Relaxed structures from a DFT study of Ga on As's site at the As core of the 90° Shockley partial in GaAs (F-43m)

They can include metastable forms and reference structures, such as a clean host or a free molecule. Learned potentials proposed many of the starting structures, and made any amorphous part.

The defect in the dipole's cell (As287Ga289), relaxed in r2SCAN:
576
Lattice="19.6274 -19.6999 0.0151 21.968 19.6999 -0.0305 0 0 16.0337" pbc="T T T"
Ga 22.721 -15.989 0.011
As 15.678 -13.535 0.011
As 22.624 -13.534 0.007
Ga 17.997 -12.711 0.012
As 10.979 -10.262 0.02
As 17.967 -10.25 0.008
Ga 20.287 -9.432 0.005
As 20.322 -6.975 0.006
As 27.208 -6.977 -0.003
Ga 29.512 -6.172 0.015
Ga 8.598 -6.123 0.015
Ga 15.7 -6.144 0.001
Ga 22.639 -6.149 0.002
As 36.241 -3.8 -0.005
As 8.507 -3.661 0.017
As 22.756 -3.692 0.002
As 29.572 -3.719 0.002
Ga 3.814 -2.868 0.012
Ga 18.185 -2.871 0.001
As 18.52 -0.426 0
Ga 1.113 0.42 0.017
As 35.443 2.816 0.005
As 21.142 2.869 -0.006
As 14.355 3.002 -0.008
Ga 23.479 3.703 -0.01
Ga 37.748 3.705 -0.009
Ga 16.643 3.752 -0.004
As 30.598 6.088 0.022
As 16.712 6.187 0.003
As 23.585 6.16 -0.005
Ga 32.933 6.943 -0.005
Ga 19.008 6.991 -0.005
Ga 25.918 6.97 -0.003
As 12.134 9.421 -0.016
As 19.027 9.436 0
As 25.95 9.434 -0.004
Ga 14.431 10.212 0.02
Ga 21.325 10.264 -0.008
Ga 28.277 10.254 0.006
As 21.285 12.719 -0.011
As 28.25 12.722 -0.008
Ga 16.695 13.464 -0.008
Ga 23.588 13.542 -0.014
As 23.479 15.999 -0.023
Ga 18.86 16.796 -0.014
As 3.46 -0.414 0.07
Ga 7.902 0.415 0.062
Ga 30.579 3.591 0.055
As 14.408 12.652 0.061
Ga 31.89 -2.989 0.206
Ga 13.889 0.62 0.256
As 32.488 -0.618 0.773
Ga 11.631 0.617 1.314
As 34.774 -0.626 1.789
Ga 12.176 -6.059 1.945
As 12.235 -3.572 1.857
As 28.777 -0.464 1.933
Ga 24.296 0.425 1.94
As 10.966 2.937 1.898
Ga 8.703 7.02 1.947
As 16.985 -16.818 2.014
Ga 19.286 -15.983 2.016
As 19.17 -13.531 2.012
As 26.045 -13.5 1.989
Ga 14.466 -12.751 2.016
Ga 21.474 -12.709 2.009
As 14.464 -10.266 2.009
As 21.44 -10.256 2.006
As 28.308 -10.251 1.988
Ga 30.616 -9.496 1.999
Ga 9.816 -9.399 2.027
Ga 16.798 -9.436 2.014
Ga 23.742 -9.426 2.006
As 30.608 -7.072 2.002
As 16.837 -6.967 2.019
As 23.771 -6.976 2.004
As 9.828 -6.904 2.015
Ga 19.174 -6.154 2.012
Ga 26.077 -6.164 1.998
As 5.027 -3.672 2.024
As 19.299 -3.693 2.018
As 26.169 -3.71 1.994
Ga 35.124 -3.046 2.02
Ga 21.637 -2.859 2.003
Ga 28.477 -2.92 2.005
Ga 14.675 -2.817 1.98
As 21.945 -0.41 1.992
Ga 17.486 0.419 2.025
Ga 39.298 0.431 1.985
As 4.237 2.876 2
As 17.715 2.872 2.001
As 24.631 2.872 1.989
Ga 34.149 3.559 2.007
Ga 20.023 3.699 2
Ga 27.01 3.666 1.991
Ga 6.489 3.762 1.961
Ga 13.212 3.825 1.971
As 27.086 6.137 1.999
As 34.099 6.065 1.994
As 13.269 6.243 2
As 20.13 6.154 2
Ga 29.437 6.933 2.032
Ga 15.576 6.987 2.006
Ga 22.441 6.985 1.999
As 15.583 9.422 2.02
As 22.475 9.444 1.998
As 29.463 9.425 2.01
Ga 17.876 10.239 2.006
Ga 24.791 10.268 1.998
As 17.839 12.684 2.006
As 24.765 12.73 1.993
Ga 20.124 13.521 1.997
Ga 27.082 13.565 1.998
As 20.017 15.974 1.988
Ga 22.294 16.814 1.983
As 21.984 19.273 1.99
Ga 32.896 -6.297 2.111
Ga 7.346 -2.8 2.061
As 15.188 -0.402 2.061
Ga 4.645 0.43 2.062
As 31.7 2.767 2.123
As 32.864 -3.872 2.229
As 7.032 -0.344 2.2
Ga 31.03 0.388 2.45
As 11.751 -0.363 3.648
Ga 11.178 -2.759 3.914
As 38.106 -0.431 3.928
Ga 27.646 0.398 3.898
Ga 35.725 0.411 3.894
Ga 9.857 3.811 3.929
As 9.846 6.239 3.944
As 20.441 -16.822 4.02
Ga 22.728 -15.987 4.02
As 15.676 -13.543 4.015
As 22.618 -13.539 4.014
Ga 17.997 -12.717 4.014
Ga 24.908 -12.714 4.008
As 10.981 -10.267 4.025
As 17.971 -10.258 4.013
As 24.866 -10.27 4.008
Ga 27.161 -9.47 3.997
Ga 13.302 -9.394 4.005
Ga 20.289 -9.438 4.011
As 20.327 -6.981 4.01
As 27.16 -7.039 4.003
As 13.322 -6.902 3.984
Ga 29.47 -6.326 4.007
Ga 22.641 -6.15 4.006
Ga 15.678 -6.113 4.02
Ga 8.673 -6.012 4.025
As 29.459 -3.914 3.997
As 36.253 -3.779 4.04
As 22.759 -3.696 4.002
As 15.772 -3.645 4.03
As 8.696 -3.501 4.029
Ga 3.792 -2.881 4.019
Ga 18.154 -2.852 4.017
Ga 25.077 -2.872 3.996
As 3.458 -0.424 4.021
As 25.338 -0.419 3.973
Ga 1.139 0.425 4.003
Ga 20.85 0.423 4.022
As 28.146 2.826 4.022
As 14.286 2.879 3.959
As 21.15 2.872 4.003
As 35.421 2.853 3.996
As 7.573 2.999 3.989
Ga 16.585 3.689 4
Ga 23.486 3.704 3.995
Ga 37.754 3.698 3.98
As 16.684 6.141 4.008
As 23.596 6.166 3.999
Ga 32.939 6.936 4.006
Ga 12.137 7.024 4.003
Ga 18.986 6.961 4.004
Ga 25.928 6.986 4
As 12.13 9.449 4.007
As 19.016 9.412 4.005
As 25.971 9.457 3.999
Ga 14.442 10.196 4.034
Ga 21.314 10.249 4.003
Ga 28.302 10.296 4.005
As 21.279 12.704 4
As 28.307 12.782 3.996
Ga 16.697 13.475 4.02
Ga 23.579 13.53 3.996
As 23.465 15.985 3.989
Ga 18.863 16.816 3.985
As 18.499 -0.407 4.072
Ga 14.052 0.411 4.051
Ga 30.571 3.604 4.122
As 30.595 6.094 4.067
As 14.428 12.622 4.072
Ga 31.672 -3.043 4.23
Ga 8.06 0.612 4.274
As 31.145 -0.641 4.765
Ga 10.315 0.609 5.34
As 28.844 -0.62 5.767
As 34.79 -0.483 5.928
Ga 39.263 0.42 5.939
As 10.942 2.93 5.911
As 16.962 -16.825 6.02
Ga 19.271 -15.994 6.022
As 19.16 -13.539 6.022
As 26.044 -13.498 6.025
Ga 14.505 -12.706 6.019
Ga 21.467 -12.719 6.02
As 21.431 -10.264 6.018
As 28.31 -10.254 6.002
As 14.484 -10.236 6.006
Ga 30.612 -9.476 6.028
Ga 9.817 -9.4 6.028
Ga 16.814 -9.425 6.015
Ga 23.733 -9.438 6.01
As 16.852 -6.964 6.01
As 23.756 -6.99 6.013
As 30.605 -7.05 6.035
As 9.828 -6.906 6.027
Ga 19.186 -6.152 6.012
Ga 26.062 -6.196 6.01
Ga 12.173 -6.059 6.007
As 26.127 -3.752 6.011
As 5.005 -3.7 6.016
As 19.311 -3.696 6.008
As 12.225 -3.568 6.003
Ga 28.43 -3.025 5.987
Ga 21.649 -2.863 6.008
Ga 35.083 -2.946 6.016
Ga 7.313 -2.822 6.015
As 21.969 -0.416 6.013
Ga 24.293 0.437 5.994
As 4.234 2.884 6.012
As 17.694 2.867 6.011
As 24.618 2.882 6.006
Ga 13.233 3.725 5.971
Ga 20.015 3.689 6.004
Ga 26.98 3.692 6.002
Ga 34.235 3.681 6.037
Ga 6.497 3.764 6.019
As 20.125 6.147 6.008
As 34.154 6.147 6.01
As 13.257 6.171 5.992
As 27.077 6.157 6.01
Ga 8.708 7.011 5.965
Ga 15.559 6.959 6.014
Ga 22.438 6.976 6.004
Ga 29.421 6.97 6.042
As 15.58 9.397 6.032
As 22.473 9.434 6.006
As 29.456 9.449 6.018
Ga 17.875 10.218 6.011
Ga 24.789 10.255 6.004
As 17.849 12.661 6.01
As 24.756 12.716 5.999
Ga 20.125 13.527 6.002
Ga 27.072 13.542 5.996
As 20.018 15.984 5.993
Ga 22.297 16.824 5.992
As 21.989 19.285 5.971
Ga 32.902 -6.287 6.083
Ga 14.635 -2.787 6.056
As 6.77 -0.406 6.098
Ga 4.482 0.428 6.051
Ga 17.317 0.424 6.069
As 31.909 2.816 6.138
As 32.87 -3.857 6.161
As 14.921 -0.335 6.196
Ga 32.555 0.428 6.449
As 10.194 -0.392 7.657
Ga 10.822 -2.786 7.916
As 25.485 -0.418 7.935
Ga 27.886 0.409 7.913
Ga 35.925 0.382 7.896
Ga 9.871 3.78 7.93
As 20.433 -16.823 8.029
Ga 22.722 -15.99 8.029
As 15.678 -13.533 8.028
As 22.623 -13.534 8.024
Ga 17.998 -12.71 8.029
Ga 24.904 -12.672 8.017
As 10.981 -10.255 8.036
As 17.969 -10.249 8.025
As 24.879 -10.231 8.016
Ga 13.312 -9.419 8.015
Ga 20.288 -9.432 8.023
Ga 27.183 -9.428 8.005
As 20.323 -6.973 8.022
As 27.203 -6.984 8.016
As 13.353 -6.944 7.991
Ga 29.508 -6.19 8.032
Ga 8.599 -6.123 8.033
Ga 15.701 -6.142 8.017
Ga 22.642 -6.149 8.019
As 36.236 -3.797 8.002
As 8.508 -3.661 8.035
As 15.825 -3.684 8.013
As 22.76 -3.69 8.016
As 29.562 -3.739 8.031
Ga 3.817 -2.868 8.031
Ga 18.185 -2.87 8.017
Ga 25.082 -2.859 8.012
As 18.518 -0.424 8.015
As 38.23 -0.438 7.97
Ga 1.116 0.42 8.038
Ga 20.843 0.423 7.999
As 35.443 2.822 8.024
As 7.627 2.889 8.001
As 21.141 2.87 8.011
As 28.188 2.852 7.979
As 14.354 3.003 8.009
Ga 23.477 3.706 8.01
Ga 37.752 3.707 8.007
Ga 16.642 3.752 8.015
As 30.601 6.105 8.037
As 9.84 6.212 7.964
As 16.711 6.186 8.021
As 23.584 6.162 8.013
Ga 12.138 6.988 7.994
Ga 19.008 6.99 8.014
Ga 25.917 6.972 8.018
Ga 32.937 6.953 8.016
As 12.133 9.418 8.005
As 19.028 9.435 8.019
As 25.95 9.435 8.014
Ga 14.435 10.199 8.034
Ga 21.325 10.263 8.01
Ga 28.276 10.256 8.025
As 21.287 12.718 8.008
As 28.25 12.724 8.01
Ga 16.695 13.463 8.004
Ga 23.589 13.542 8.005
As 23.481 15.999 7.997
Ga 18.855 16.798 7.996
As 3.463 -0.414 8.089
Ga 7.903 0.415 8.082
Ga 30.596 3.616 8.094
As 14.414 12.633 8.068
Ga 31.876 -3.006 8.219
Ga 13.888 0.621 8.274
As 32.406 -0.617 8.722
Ga 11.631 0.617 9.336
As 34.706 -0.624 9.761
As 12.237 -3.572 9.874
Ga 24.311 0.424 9.948
As 10.966 2.937 9.917
As 16.981 -16.818 10.031
Ga 19.283 -15.984 10.034
As 19.169 -13.532 10.03
As 26.045 -13.498 10.006
Ga 14.467 -12.747 10.033
Ga 21.473 -12.71 10.026
As 14.466 -10.263 10.026
As 21.439 -10.256 10.024
As 28.306 -10.25 10.007
Ga 30.614 -9.495 10.019
Ga 9.817 -9.398 10.046
Ga 16.799 -9.434 10.031
Ga 23.741 -9.426 10.023
As 30.604 -7.067 10.027
As 16.839 -6.965 10.035
As 23.77 -6.977 10.022
As 9.829 -6.903 10.033
Ga 19.176 -6.153 10.028
Ga 26.074 -6.162 10.017
Ga 12.176 -6.058 9.962
As 5.028 -3.672 10.043
As 19.301 -3.693 10.033
As 26.166 -3.712 10.016
Ga 35.107 -3.04 10.018
Ga 21.64 -2.859 10.018
Ga 28.468 -2.905 10.029
Ga 14.676 -2.817 9.997
As 28.795 -0.467 9.962
As 21.954 -0.411 9.997
Ga 17.488 0.419 10.042
Ga 39.275 0.429 9.992
As 4.238 2.876 10.018
As 17.715 2.873 10.019
As 24.638 2.87 10.001
Ga 34.131 3.568 10.021
Ga 20.023 3.699 10.018
Ga 27.02 3.659 10.017
Ga 6.489 3.763 9.979
Ga 13.211 3.825 9.99
As 27.091 6.133 10.014
As 34.102 6.072 10.01
As 13.27 6.243 10.019
As 20.131 6.153 10.018
Ga 8.702 7.019 9.965
Ga 15.577 6.987 10.026
Ga 22.441 6.985 10.018
As 15.583 9.421 10.04
As 22.476 9.444 10.017
As 29.464 9.426 10.028
Ga 17.875 10.241 10.023
Ga 24.791 10.268 10.017
As 17.836 12.687 10.022
As 24.765 12.73 10.012
Ga 20.121 13.524 10.012
Ga 27.082 13.565 10.017
As 20.011 15.977 10.001
Ga 22.29 16.816 9.998
As 21.969 19.273 10.002
Ga 32.9 -6.32 10.11
Ga 7.347 -2.799 10.08
As 15.19 -0.401 10.078
Ga 4.646 0.43 10.081
As 31.714 2.754 10.122
Ga 29.44 6.934 10.053
As 32.864 -3.899 10.225
As 7.032 -0.343 10.22
Ga 31.078 0.337 10.548
As 11.755 -0.364 11.668
Ga 11.179 -2.76 11.932
As 38.077 -0.431 11.933
Ga 35.678 0.4 11.909
Ga 9.857 3.811 11.948
As 20.44 -16.821 12.036
Ga 22.728 -15.986 12.037
As 15.672 -13.548 12.032
As 22.62 -13.536 12.031
Ga 17.993 -12.721 12.032
Ga 24.91 -12.709 12.025
As 10.982 -10.269 12.043
As 17.969 -10.261 12.03
As 24.871 -10.262 12.025
Ga 27.167 -9.456 12.015
Ga 13.302 -9.394 12.022
Ga 20.287 -9.44 12.028
As 20.325 -6.983 12.027
As 27.169 -7.02 12.022
As 13.323 -6.903 12.001
Ga 29.478 -6.28 12.027
Ga 22.639 -6.151 12.024
Ga 15.678 -6.114 12.037
Ga 8.673 -6.013 12.043
As 29.481 -3.856 12.027
As 36.239 -3.768 12.047
As 22.756 -3.698 12.019
As 15.773 -3.645 12.046
As 8.697 -3.501 12.047
Ga 3.789 -2.88 12.036
Ga 18.156 -2.852 12.033
Ga 25.073 -2.87 12.018
As 3.451 -0.423 12.035
As 25.329 -0.421 11.979
Ga 1.13 0.425 12.014
Ga 20.86 0.42 12.034
Ga 27.645 0.371 11.95
As 28.156 2.811 12.035
As 35.405 2.848 12.008
As 14.287 2.879 11.976
As 21.154 2.87 12.018
As 7.573 3 12.006
Ga 16.585 3.689 12.019
Ga 23.492 3.698 12.01
Ga 37.741 3.691 11.996
As 16.684 6.142 12.028
As 9.846 6.241 11.962
As 23.599 6.161 12.015
Ga 32.937 6.933 12.024
Ga 12.138 7.026 12.02
Ga 18.986 6.962 12.021
Ga 25.932 6.981 12.015
As 19.015 9.414 12.022
As 12.129 9.453 12.025
As 25.972 9.454 12.016
Ga 21.313 10.25 12.02
Ga 28.304 10.293 12.024
As 21.276 12.706 12.016
As 28.308 12.78 12.015
Ga 16.692 13.486 12.032
Ga 23.577 13.531 12.012
As 23.461 15.986 12.004
Ga 18.852 16.818 11.996
As 18.506 -0.407 12.086
Ga 14.055 0.41 12.069
Ga 30.588 3.581 12.133
As 30.599 6.081 12.079
Ga 14.441 10.2 12.052
As 14.424 12.629 12.089
Ga 31.727 -2.993 12.197
Ga 8.062 0.613 12.293
Ga 31.132 -0.6 12.839
Ga 10.315 0.609 13.355
As 28.824 -0.568 13.842
Ga 39.249 0.417 13.948
As 10.943 2.93 13.928
As 16.955 -16.827 14.035
Ga 19.266 -15.996 14.038
As 19.159 -13.541 14.039
As 26.045 -13.495 14.042
Ga 14.498 -12.714 14.036
Ga 21.465 -12.719 14.037
As 21.431 -10.265 14.035
As 14.481 -10.242 14.023
As 28.311 -10.246 14.019
Ga 30.612 -9.464 14.043
Ga 9.817 -9.403 14.045
Ga 16.811 -9.428 14.032
Ga 23.732 -9.436 14.028
As 16.85 -6.967 14.027
As 23.756 -6.99 14.03
As 30.607 -7.032 14.05
As 9.828 -6.908 14.044
Ga 19.184 -6.153 14.029
Ga 26.059 -6.187 14.029
Ga 12.173 -6.06 14.024
As 5.004 -3.7 14.031
As 19.309 -3.697 14.025
As 26.131 -3.749 14.029
As 12.226 -3.569 14.021
Ga 21.647 -2.865 14.025
Ga 28.415 -2.948 14.01
Ga 35.098 -2.935 14.044
Ga 7.311 -2.821 14.031
As 34.827 -0.481 13.988
As 21.969 -0.418 14.031
Ga 24.295 0.43 14.011
As 4.234 2.885 14.028
As 17.696 2.866 14.027
As 24.622 2.877 14.021
Ga 13.234 3.725 13.988
Ga 20.017 3.687 14.019
Ga 26.988 3.687 14.01
Ga 6.498 3.766 14.036
As 20.126 6.146 14.024
As 34.148 6.132 14.027
As 13.258 6.171 14.008
As 27.08 6.152 14.026
Ga 8.709 7.016 13.982
Ga 15.558 6.964 14.032
Ga 22.44 6.974 14.019
As 22.473 9.433 14.021
As 29.458 9.441 14.035
Ga 17.874 10.223 14.026
Ga 24.789 10.254 14.019
As 17.843 12.667 14.024
As 24.755 12.715 14.015
Ga 20.12 13.529 14.018
Ga 27.071 13.542 14.012
As 20.01 15.987 14.006
Ga 22.291 16.825 14.006
As 21.981 19.285 13.982
Ga 32.904 -6.27 14.1
Ga 14.636 -2.788 14.073
As 6.766 -0.405 14.113
Ga 4.479 0.427 14.065
Ga 17.323 0.422 14.085
Ga 34.209 3.656 14.051
Ga 29.426 6.959 14.056
As 15.578 9.404 14.052
As 32.874 -3.831 14.167
As 14.926 -0.336 14.212
As 31.898 2.764 14.152
Ga 32.544 0.312 14.514
As 10.193 -0.391 15.67
Ga 10.821 -2.785 15.932
Ga 27.843 0.395 15.888
Ga 35.963 0.384 15.936
Ga 9.871 3.781 15.945
As 20.432 -16.823 16.044
Ga 24.905 -12.67 16.034
As 24.881 -10.228 16.033
Ga 13.31 -9.423 16.031
Ga 27.185 -9.422 16.023
As 13.352 -6.947 16.008
As 15.824 -3.686 16.03
Ga 25.076 -2.858 16.024
As 25.457 -0.415 15.98
As 38.259 -0.44 16.001
Ga 20.845 0.422 16.017
As 28.168 2.841 16.002
As 7.627 2.889 16.017
As 9.84 6.214 15.98
Ga 12.139 6.99 16.008
